Relaxed crystal structures

Ti2W13Fe (R-3m), relaxed in r2SCAN:
{"group": "R-3m", "cell": {"a": 8.903, "c": 10.923}, "sites": [["Fe", "3a", 0, 0, 0], ["Ti", "6c", 0, 0, 0.2477], ["W", "3b", 0, 0, 0.5], ["W", "9d", 0.5, 0, 0.5], ["W", "9e", 0.5, 0, 0], ["W", "18h", 0.1659, -0.1659, 0.0826]]}

Ti2W13Mn (R-3m), relaxed in r2SCAN:
{"group": "R-3m", "cell": {"a": 8.899, "c": 10.924}, "sites": [["Mn", "3a", 0, 0, 0], ["Ti", "6c", 0, 0, 0.2488], ["W", "3b", 0, 0, 0.5], ["W", "9d", 0.5, 0, 0.5], ["W", "9e", 0.5, 0, 0], ["W", "18h", 0.166, -0.166, 0.0831]]}

Ti2W10Re3Mn (R-3m), relaxed in r2SCAN:
{"group": "R-3m", "cell": {"a": 8.864, "c": 10.883}, "sites": [["Mn", "3a", 0, 0, 0], ["Ti", "6c", 0, 0, 0.2515], ["W", "3b", 0, 0, 0.5], ["W", "9d", 0.5, 0, 0.5], ["Re", "9e", 0.5, 0, 0], ["W", "18h", 0.1666, -0.1666, 0.0833]]}

TiW2Fe (Fm-3m), relaxed in r2SCAN:
{"group": "Fm-3m", "cell": {"a": 6.16}, "sites": [["Fe", "4a", 0, 0, 0], ["Ti", "4b", 0.5, 0.5, 0.5], ["W", "8c", 0.25, 0.25, 0.25]]}

TiW2Co (Fm-3m), relaxed in PBEsol:
{"group": "Fm-3m", "cell": {"a": 6.084}, "sites": [["Co", "4a", 0, 0, 0], ["Ti", "4b", 0.5, 0.5, 0.5], ["W", "8c", 0.25, 0.25, 0.25]]}

Ti2W8Fe5 (P42/mnm), relaxed in r2SCAN:
{"group": "P4_2/mnm", "cell": {"a": 9.352, "c": 4.969}, "sites": [["Fe", "2a", 0, 0, 0], ["Ti", "4f", 0.3963, 0.3963, 0], ["W", "8i", 0.4646, 0.1271, 0], ["Fe", "8i", 0.745, 0.0665, 0], ["W", "8j", 0.1824, 0.1824, 0.2507]]}

Ti2W8Fe5 (P42/mnm), relaxed in PBEsol:
{"group": "P4_2/mnm", "cell": {"a": 9.215, "c": 4.892}, "sites": [["Fe", "2a", 0, 0, 0], ["Ti", "4f", 0.3966, 0.3966, 0], ["W", "8i", 0.4645, 0.1285, 0], ["Fe", "8i", 0.7484, 0.0685, 0], ["W", "8j", 0.1814, 0.1814, 0.2503]]}

Ti2W8Mn5 (P42/mnm), relaxed in r2SCAN:
{"group": "P4_2/mnm", "cell": {"a": 9.421, "c": 4.994}, "sites": [["Mn", "2a", 0, 0, 0], ["Ti", "4f", 0.3967, 0.3967, 0], ["W", "8i", 0.4645, 0.1273, 0], ["Mn", "8i", 0.746, 0.0673, 0], ["W", "8j", 0.1819, 0.1819, 0.2511]]}

Ti2W7Fe (P4/mmm), relaxed in r2SCAN:
{"group": "P4/mmm", "cell": {"a": 3.148, "c": 15.635}, "sites": [["Fe", "1a", 0, 0, 0], ["Ti", "2h", 0.5, 0.5, 0.0929], ["W", "2g", 0, 0, 0.1971], ["W", "2h", 0.5, 0.5, 0.2957], ["W", "2g", 0, 0, 0.3989], ["W", "1d", 0.5, 0.5, 0.5]]}

Ti3W6Co (P4/mmm), relaxed in r2SCAN:
{"group": "P4/mmm", "cell": {"a": 3.131, "c": 15.718}, "sites": [["Co", "1a", 0, 0, 0], ["Ti", "2h", 0.5, 0.5, 0.0928], ["W", "2g", 0, 0, 0.1957], ["W", "2h", 0.5, 0.5, 0.2959], ["W", "2g", 0, 0, 0.3968], ["Ti", "1d", 0.5, 0.5, 0.5]]}
